Relaxed point defects in Rb2KInSb2 (Ibam)

Each is one defect in a periodic cell, named by the atoms that it adds and removes. Nearby atoms may have rearranged, and its site needn't be the most stable one. Unless it was free, the lattice is the bulk crystal's, which may come from another functional.

K in place of one Sb atom (In8K9Rb16Sb15, charge +1, atomic moments summing to 0.3 μB), relaxed in r2SCAN:
48
Lattice="0 -8.142 7.5594 0 -8.142 -7.5594 16.1644 0 0" pbc="T T T"
In 16.149 -8.305 -6.053
K 7.973 -8.064 -5.689
Sb 14.753 -6.593 -4.069
Sb 1.534 -9.771 -3.989
Sb 9.592 -10.536 -3.818
Rb 13.296 -9.936 -3.848
Rb 10.917 -5.79 -3.822
Sb 6.499 -5.561 -3.782
Rb 5.279 -10.197 -3.718
Rb 2.783 -6.287 -3.659
In 16.139 -8.183 -2.026
K 15.964 -4.108 -2.007
In 8.062 -12.06 -1.88
K 8.208 -8.002 -1.938
In 8.01 -3.959 -1.865
K 0.232 -12.264 -1.786
Rb 5.458 -6.08 -0.061
Rb 13.199 -14.568 0.012
Sb 9.582 -13.692 0.022
Sb 6.637 -10.323 0.033
Rb 10.915 -10.285 0.012
Rb 2.906 -9.814 -0.04
Sb 14.703 -9.722 0.011
Sb 1.423 -6.532 -0.031
Rb 13.303 -6.254 -0.049
Sb 9.559 -5.537 0.045
Sb 6.287 -2.403 -0.007
Rb 10.66 -2.097 0.035
Sb 14.23 -1.91 -0.004
Rb 5.429 -13.569 0.182
Rb 2.601 -2.947 0.237
K 0.305 -12.174 1.834
In 8.127 -12.031 1.94
In 7.945 -3.984 1.922
In 16.151 -8.148 2.006
K 8.142 -7.981 2.011
K 15.764 -4.161 1.992
Rb 2.718 -6.003 3.404
Rb 5.292 -10.306 3.689
Rb 13.314 -10.002 3.837
Rb 10.906 -5.807 3.822
Sb 9.641 -10.499 3.866
Sb 6.377 -5.556 3.882
Sb 1.623 -9.624 4.015
Sb 14.672 -6.63 4.039
K 7.985 -8.041 5.721
In 16.056 -8.303 6.024
K 3.452 -7.976 6.595

K in place of one Sb atom (In8K9Rb16Sb15, charge +3, atomic moments summing to 0.3 μB), relaxed in r2SCAN:
48
Lattice="0 -8.142 7.5594 0 -8.142 -7.5594 16.1644 0 0" pbc="T T T"
K 8.05 -8.075 -5.687
In 15.858 -8.209 -5.503
Sb 1.596 -9.629 -3.945
Sb 9.637 -10.54 -3.826
Rb 5.349 -10.225 -3.798
Rb 10.755 -5.878 -3.809
Sb 6.476 -5.566 -3.804
Sb 14.504 -6.496 -3.739
Rb 13.185 -10.005 -3.56
Rb 2.902 -6.208 -3.442
K 8.148 -8.062 -1.96
K 0.162 -12.216 -1.939
In 8.081 -12.062 -1.916
In 0.007 -8.106 -1.907
In 8.043 -3.995 -1.89
K 15.903 -4.005 -1.852
Rb 3.022 -3.223 -0.143
K 2.62 -16.1 -0.005
Rb 13.163 -14.306 0.015
Rb 5.635 -13.88 -0.013
Sb 9.566 -13.691 0.001
Sb 6.52 -10.432 -0.008
Rb 10.798 -10.267 -0.001
Rb 2.902 -9.811 -0.019
Sb 14.767 -9.788 0.02
Sb 1.51 -6.479 -0.002
Rb 13.22 -6.396 0.008
Rb 5.641 -6.178 -0.001
Sb 9.613 -5.588 -0.002
Sb 6.451 -2.403 -0.002
Rb 10.761 -2.138 0.002
Sb 14.433 -1.471 0.027
In 8.068 -12.066 1.907
In 0.03 -8.102 1.92
K 8.157 -8.061 1.948
In 8.042 -3.995 1.888
K 15.946 -3.994 1.878
K 0.171 -12.212 1.987
Rb 2.92 -6.162 3.416
Rb 13.162 -10.029 3.537
Sb 9.627 -10.545 3.812
Rb 5.377 -10.201 3.772
Sb 14.525 -6.498 3.753
Rb 10.763 -5.871 3.803
Sb 6.493 -5.576 3.806
Sb 1.612 -9.612 3.987
In 15.785 -8.282 5.489
K 8.067 -8.079 5.685

K in place of one Sb atom (In8K9Rb16Sb15, charge -1, atomic moments summing to 0.4 μB), relaxed in r2SCAN:
48
Lattice="0 -8.142 7.5594 0 -8.142 -7.5594 16.1644 0 0" pbc="T T T"
In 0.098 -7.921 -5.655
K 8.131 -8.167 -5.643
Rb 13.413 -10.035 -3.905
Sb 9.688 -10.587 -3.806
Sb 6.513 -5.642 -3.792
Rb 5.194 -10.393 -3.735
Sb 1.561 -9.844 -3.697
Rb 10.83 -5.914 -3.747
Sb 14.366 -6.582 -3.623
Rb 2.774 -6.328 -3.467
K 16.006 -12.311 -1.982
In 8.134 -12.133 -1.922
In 16.081 -8.21 -1.914
K 8.097 -8.112 -1.907
K 16.024 -4.089 -1.882
In 8.05 -4.011 -1.881
Rb 13.331 -14.528 -0.016
K 2.423 -14.371 0.002
Rb 5.875 -14.119 0.005
Sb 9.661 -13.776 0.002
Sb 6.565 -10.558 0
Rb 10.919 -10.324 -0.002
Rb 2.814 -9.906 -0.004
Sb 14.556 -9.85 -0.004
Sb 1.503 -6.549 -0.008
Rb 13.298 -6.385 -0.003
Rb 5.304 -5.916 -0.004
Sb 9.597 -5.626 0
Sb 6.418 -2.405 -0.001
Rb 11.016 -2.262 0.004
Rb 2.496 -2.001 -0.014
Sb 14.653 -1.547 0.001
In 8.133 -12.127 1.924
In 16.084 -8.214 1.905
K 8.098 -8.11 1.908
K 16.044 -4.082 1.875
In 8.042 -4.019 1.882
K 15.967 -12.317 1.976
Rb 2.781 -6.364 3.461
Sb 14.38 -6.564 3.612
Rb 5.193 -10.392 3.733
Sb 1.549 -9.875 3.676
Rb 10.834 -5.913 3.74
Sb 9.695 -10.58 3.803
Sb 6.507 -5.647 3.799
Rb 13.414 -10.012 3.902
K 8.127 -8.166 5.646
In 0.113 -7.932 5.644

K in place of one In atom (In7K9Rb16Sb16, charge -1, atomic moments summing to 0.4 μB), relaxed in r2SCAN:
48
Lattice="0 -8.142 7.5594 0 -8.142 -7.5594 16.1644 0 0" pbc="T T T"
K -0.002 -8.135 -5.672
K 8.082 -8.141 -5.671
Sb 9.657 -10.615 -3.79
Rb 13.325 -9.895 -3.753
Sb 6.508 -5.666 -3.783
Rb 5.34 -10.374 -3.718
Rb 2.839 -6.362 -3.743
Rb 10.825 -5.908 -3.722
Sb 1.776 -9.918 -3.52
Sb 14.387 -6.344 -3.526
In 16.162 -8.128 -1.966
In 8.109 -12.211 -1.886
K 16.025 -12.205 -1.894
K 8.086 -8.141 -1.893
K 0.136 -4.064 -1.892
In 8.066 -4.068 -1.886
Sb 1.775 -14.49 -0.265
Sb 14.389 -1.782 -0.261
Rb 5.343 -14.05 -0.065
Rb 10.828 -2.231 -0.059
Rb 13.321 -14.516 -0.038
Sb 9.665 -13.809 0.01
Sb 6.53 -10.605 -0.003
Rb 10.886 -10.331 0.026
Sb 14.561 -9.689 0.003
Sb 1.606 -6.575 0
Rb 5.287 -5.949 0.015
Sb 9.638 -5.676 0.002
Sb 6.501 -2.472 0.005
Rb 2.84 -1.763 -0.041
Rb 2.768 -10.123 0.053
Rb 13.402 -6.136 0.052
In 8.081 -12.201 1.887
K 16.158 -12.221 1.889
In 0.003 -8.135 1.89
K 8.082 -8.14 1.888
In 8.08 -4.082 1.885
K 16.159 -4.044 1.886
Rb 13.403 -10.133 3.723
Rb 2.767 -6.145 3.715
Sb 9.633 -10.606 3.775
Rb 5.284 -10.333 3.759
Sb 1.611 -9.695 3.775
Sb 14.559 -6.576 3.771
Rb 10.886 -5.949 3.751
Sb 6.537 -5.675 3.783
In -0.001 -8.139 5.736
K 8.088 -8.142 5.675

In in place of one Rb atom (In9K8Rb15Sb16, charge +2), loosely relaxed in r2SCAN:
48
Lattice="0 -8.142 7.5594 0 -8.142 -7.5594 16.1644 0 0" pbc="T T T"
K 7.948 -8.159 -5.614
In 16.037 -8.206 -5.569
Rb 2.937 -6.175 -4.042
Sb 1.655 -9.604 -3.893
Sb 14.596 -6.419 -3.898
Rb 5.287 -10.329 -3.784
Rb 10.837 -5.998 -3.761
Rb 13.287 -9.955 -3.655
Sb 9.602 -10.67 -3.622
Sb 6.559 -5.824 -3.553
K 0.109 -12.063 -2.075
In 0.03 -8.019 -2
K 0.108 -3.96 -2.008
In 8.153 -12.409 -1.778
K 7.96 -8.35 -1.665
In 8.079 -4.194 -1.73
In 4.669 -13.393 -1.08
Sb 2.071 -14.289 -0.294
Sb 14.77 -1.346 -0.179
Rb 13.41 -14.277 -0.104
Rb 2.706 -9.924 -0.061
Sb 14.637 -9.671 -0.126
Sb 1.549 -6.453 -0.123
Sb 6.211 -11.152 0.037
Rb 13.362 -6.271 -0.002
Rb 5.191 -5.923 -0.043
Rb 10.949 -2.231 -0.001
Rb 2.91 -1.56 -0.03
Sb 9.757 -13.884 0.115
Sb 6.486 -2.599 0.143
Rb 10.937 -10.409 0.204
Sb 9.544 -5.843 0.262
K 0.017 -3.927 1.735
K 0.098 -12.122 1.75
In 0.01 -8.064 1.775
In 8.014 -12.488 2.015
In 8.141 -3.996 1.959
K 7.699 -8.306 2.05
Rb 2.718 -6.195 3.379
Sb 1.636 -9.644 3.641
Rb 13.409 -9.902 3.742
Sb 14.672 -6.423 3.694
Rb 10.94 -6.016 3.843
Sb 9.503 -10.685 3.853
Rb 5.245 -10.531 3.966
Sb 6.24 -5.802 4.127
In 0.225 -7.94 5.496
K 7.956 -8.19 5.912

In in place of one Rb atom (In9K8Rb15Sb16, charge +1, atomic moments summing to 0.5 μB), relaxed in r2SCAN:
48
Lattice="0 -8.142 7.5594 0 -8.142 -7.5594 16.1644 0 0" pbc="T T T"
In 0.061 -8.038 -5.751
K 7.91 -8.131 -5.662
Rb 2.929 -6.177 -4.032
Sb 1.628 -9.612 -3.899
Sb 14.632 -6.431 -3.915
Rb 5.282 -10.325 -3.766
Rb 13.367 -9.92 -3.799
Rb 10.855 -5.976 -3.767
Sb 9.621 -10.651 -3.685
Sb 6.554 -5.784 -3.6
K 0.053 -12.079 -2.037
In 0.037 -8.028 -2.01
K 0.083 -3.976 -1.975
In 8.159 -12.337 -1.806
In 8.09 -4.178 -1.755
K 8.01 -8.308 -1.726
In 4.963 -13.695 -0.778
Sb 1.797 -14.442 -0.176
Rb 13.395 -14.312 -0.075
Rb 2.704 -9.954 -0.055
Sb 14.625 -9.656 -0.118
Sb 1.559 -6.471 -0.09
Rb 2.927 -1.621 -0.06
Sb 14.672 -1.424 -0.104
Sb 6.276 -11.026 0.039
Rb 13.387 -6.231 -0.026
Rb 5.196 -5.946 -0.05
Sb 9.734 -13.856 0.092
Rb 10.941 -10.376 0.135
Sb 6.491 -2.609 0.111
Rb 10.858 -2.242 0.064
Sb 9.579 -5.817 0.198
K 0.032 -12.094 1.795
In 0.004 -8.07 1.799
K 0.035 -3.945 1.767
In 8.035 -12.41 1.992
K 7.785 -8.276 1.997
In 8.049 -4.098 2.001
Rb 2.729 -6.2 3.557
Sb 1.617 -9.649 3.687
Sb 14.634 -6.445 3.704
Sb 9.535 -10.649 3.847
Rb 13.363 -9.918 3.783
Rb 10.895 -6.011 3.822
Rb 5.264 -10.495 3.914
Sb 6.336 -5.729 4.004
In 0.096 -8.015 5.552
K 7.914 -8.159 5.867

One K vacancy (In16K15Rb32Sb32, charge -1), relaxed in r2SCAN:
95
Lattice="0 -16.284 0 0 -8.142 15.1187 -16.1644 -8.142 0" pbc="T T T"
Sb -14.539 -22.828 0.004
Rb -5.295 -18.448 0.005
Rb -13.357 -18.167 0.003
Sb -14.595 -14.7 0.005
Rb -2.807 -14.401 0.003
Rb -10.87 -14.121 0.005
Rb -13.359 -10.024 0
Sb -1.627 -9.739 0.002
Rb -2.807 -6.258 0.001
Sb -1.569 -1.584 -0.001
Rb -5.501 -10.164 0.167
Rb -10.665 -6.121 0.166
In -16.136 -24.425 1.889
In -8.083 -20.341 1.888
K -8.083 -16.286 1.888
In -8.082 -12.228 1.887
K 0.001 -12.212 1.886
In -0.03 -8.144 1.89
K 0 -4.07 1.895
Rb -10.663 -10.165 3.609
Rb -5.501 -6.12 3.609
Rb -13.355 -22.542 3.779
Sb -9.673 -21.905 3.781
Sb -6.485 -18.764 3.784
Rb -10.867 -18.449 3.774
Rb -2.807 -18.167 3.777
Sb -14.594 -17.868 3.779
Sb -1.57 -14.699 3.777
Rb -13.357 -14.4 3.778
Rb -5.297 -14.119 3.773
Sb -9.681 -13.807 3.78
Sb -6.491 -10.664 3.78
Rb -2.809 -10.024 3.78
Sb -14.54 -9.736 3.776
Sb -1.624 -6.547 3.777
K -8.081 -8.142 5.497
In -16.149 -24.437 5.66
In -8.107 -20.341 5.66
K -8.08 -16.284 5.672
In -8.059 -12.229 5.658
K 0 -12.213 5.669
In -0.012 -8.126 5.661
K 0 -4.071 5.662
Rb -13.333 -26.29 7.522
Rb -10.841 -22.236 7.536
Sb -6.529 -21.956 7.542
Rb -5.306 -18.506 7.55
Rb -10.858 -14.061 7.549
Sb -9.637 -10.612 7.541
Rb -5.323 -10.332 7.536
Rb -2.83 -6.276 7.523
Sb -14.58 -22.839 7.564
Sb -9.676 -18.742 7.577
Rb -13.373 -18.143 7.555
Sb -1.583 -17.881 7.552
Sb -14.58 -14.685 7.559
Rb -2.792 -14.423 7.555
Sb -6.489 -13.825 7.575
Sb -1.585 -9.727 7.557
K -8.081 -24.427 9.404
In -8.093 -20.355 9.448
K 0 -20.354 9.449
In -0.001 -16.294 9.449
In -8.069 -12.21 9.447
K 0 -12.212 9.448
In -0.002 -8.133 9.449
K -8.083 -16.284 9.491
Rb -10.859 -26.647 11.348
Sb -14.582 -26.024 11.343
Sb -1.583 -22.827 11.342
Rb -13.372 -22.566 11.344
Rb -5.306 -22.204 11.348
Sb -9.677 -21.969 11.318
Sb -14.583 -17.87 11.338
Sb -1.582 -14.697 11.338
Sb -6.484 -10.602 11.321
Rb -2.79 -10.002 11.343
Sb -6.529 -18.755 11.355
Rb -10.841 -18.476 11.36
Rb -2.831 -18.149 11.377
Rb -13.334 -14.418 11.378
Rb -5.322 -14.095 11.36
Sb -9.634 -13.811 11.352
K -8.082 -24.427 13.221
In -8.106 -20.374 13.236
K -0.001 -20.355 13.237
In -16.15 -16.267 13.238
In -0.014 -16.298 13.239
In -8.057 -12.197 13.238
K 0 -12.213 13.23
K -8.083 -16.283 13.399
Sb -9.682 -26.906 15.113
Sb -6.484 -21.95 15.112
Sb -9.673 -18.807 15.112
Sb -6.491 -13.764 15.115

K in place of one In atom (In15K17Rb32Sb32, charge -2), relaxed in r2SCAN:
96
Lattice="0 -16.284 0 0 -8.142 15.1187 -16.1644 -8.142 0" pbc="T T T"
Sb -14.558 -14.722 0.002
Rb -2.821 -14.557 0.025
Rb -10.894 -14.093 0.014
Rb -5.271 -10.332 0.013
Rb -13.343 -9.855 0.026
Sb -1.608 -9.692 0.001
In -8.081 -20.353 1.889
K -8.045 -16.286 1.889
K 0 -16.273 1.887
In -8.082 -12.212 1.891
K -0.003 -12.246 1.886
K -8.121 -8.141 1.889
In 0.001 -8.139 1.889
K 0.001 -4.02 1.888
Rb -13.344 -22.698 3.751
Sb -9.663 -21.941 3.782
Sb -6.499 -18.767 3.786
Rb -10.891 -18.474 3.766
Rb -2.818 -17.998 3.75
Sb -14.553 -17.836 3.776
Rb -13.436 -14.271 3.82
Rb -5.327 -14.062 3.835
Sb -9.642 -13.826 3.781
Sb -6.522 -10.599 3.782
Rb -10.84 -10.363 3.834
Rb -2.73 -10.152 3.821
Sb -1.608 -6.582 3.773
Rb -5.271 -5.951 3.766
Sb -1.791 -14.452 4.064
Sb -14.376 -9.957 4.063
In -0.001 -16.276 5.584
In -8.082 -20.355 5.67
K -16.072 -20.324 5.714
In -16.163 -16.278 5.668
K -8.073 -16.292 5.677
In -8.082 -12.213 5.683
K -8.093 -8.132 5.676
K -0.093 -4.091 5.714
Rb -10.893 -22.232 7.549
Rb -5.272 -18.478 7.549
Rb -13.387 -26.331 7.615
Sb -14.548 -22.839 7.569
Sb -6.494 -21.943 7.563
Sb -9.671 -18.765 7.561
Rb -13.387 -18.14 7.585
Sb -1.616 -17.859 7.568
Sb -14.597 -14.689 7.571
Rb -2.779 -14.364 7.615
Rb -10.903 -14.061 7.55
Sb -6.512 -13.811 7.572
Sb -9.653 -10.612 7.57
Rb -5.262 -10.364 7.551
Sb -1.566 -9.727 7.567
Rb -2.776 -6.277 7.583
K -8.083 -24.422 9.448
In -8.083 -20.354 9.449
K -0.021 -20.352 9.449
K -16.142 -20.347 9.448
K -8.081 -16.289 9.449
In 0 -16.278 9.412
In -8.082 -12.211 9.448
In 0.001 -8.139 9.484
Rb -10.905 -26.648 11.347
Sb -14.598 -26.012 11.325
Sb -1.616 -22.844 11.326
Rb -13.391 -22.56 11.31
Rb -5.272 -22.232 11.348
Sb -9.671 -21.945 11.335
Sb -6.494 -18.765 11.339
Rb -10.893 -18.477 11.348
Rb -2.775 -18.136 11.31
Sb -14.544 -17.856 11.328
Sb -1.566 -14.687 11.327
Rb -13.384 -14.367 11.281
Rb -5.261 -14.062 11.347
Sb -9.651 -13.813 11.324
Sb -6.511 -10.612 11.325
Rb -2.778 -10.052 11.283
K -8.073 -24.418 13.221
K -16.07 -20.371 13.179
In -8.083 -20.357 13.227
K -0.095 -20.326 13.176
K -8.092 -16.291 13.222
In 0 -16.279 13.225
In -8.081 -12.213 13.213
In 0.001 -8.135 13.312
Sb -14.374 -30.733 14.831
Sb -1.787 -9.961 14.835
Sb -9.643 -26.885 15.115
Rb -5.325 -26.648 15.063
Rb -13.436 -26.436 15.074
Sb -6.503 -21.943 15.115
Sb -9.664 -18.769 15.113
Rb -2.728 -14.267 15.076
Rb -10.835 -14.06 15.063
Sb -6.521 -13.824 15.116
